Relaxed point defects in Mg2CdSe3 (Cc)

Each is one defect in a periodic cell, named by the atoms that it adds and removes. Nearby atoms may have rearranged, and its site needn't be the most stable one. Unless it was free, the lattice is the bulk crystal's, which may come from another functional.

One Cd vacancy (Cd9Mg20Se30), relaxed in r2SCAN+rVV10:
59
Lattice="-9.7768 0 6.9016 -8.5395 6.3454 -6.9172 -17.079 0 -13.8344" pbc="T T T"
Mg -26.835 5.265 -17.327
Se -24.433 5.242 -16.465
Se -20.759 3.284 -16.394
Mg -17.151 1.02 -13.779
Mg -20.592 3.142 -13.802
Cd -31.683 5.236 -13.795
Cd -24.328 5.316 -13.827
Se -18.231 3.129 -13.002
Se -21.835 5.279 -12.988
Se -25.632 3.156 -12.911
Se -29.18 5.291 -12.84
Cd -14.801 1.138 -10.464
Mg -18.277 3.106 -10.513
Mg -14.657 5.25 -10.493
Cd -21.889 1.073 -10.357
Mg -25.433 2.915 -10.394
Mg -22.004 5.353 -10.438
Mg -29.375 5.443 -10.26
Se -12.312 1.197 -9.604
Se -19.58 5.164 -9.588
Se -19.416 1.022 -9.462
Se -23.146 3.262 -9.467
Se -12.257 5.301 -9.546
Se -15.945 3.274 -9.437
Se -27.171 5.768 -8.834
Mg -12.131 0.994 -7.087
Mg -19.502 1.037 -6.899
Mg -15.801 3.149 -6.884
Mg -23.251 3.259 -6.859
Cd -19.5 5.219 -6.908
Cd -12.177 5.243 -6.908
Se -9.521 0.647 -6.839
Se -24.447 1.07 -6.184
Se -20.786 3.088 -6.076
Se -24.497 5.266 -6.081
Se -16.978 5.307 -6.07
Se -17.093 1.087 -6.001
Se -13.356 3.022 -6.033
Se -9.673 5.121 -6.047
Mg -13.446 3.118 -3.468
Mg -20.794 3.249 -3.522
Mg -6.067 3.21 -3.5
Mg -17.034 5.391 -3.506
Cd -17.177 1.175 -3.349
Cd -9.725 0.993 -2.987
Se -18.375 3.417 -2.684
Se -14.643 1.054 -2.553
Se -7.193 1.075 -2.576
Se -11.018 3.212 -2.565
Se -14.623 5.239 -2.63
Mg -18.252 3.071 -0.171
Mg -14.678 0.909 0.043
Mg -7.269 1.08 0.003
Mg -10.982 3.205 0.038
Se -12.2 1.091 0.767
Se -4.868 1.096 0.836
Se -15.883 3.062 0.845
Cd -12.256 1.119 3.404
Se -9.764 1.077 4.353
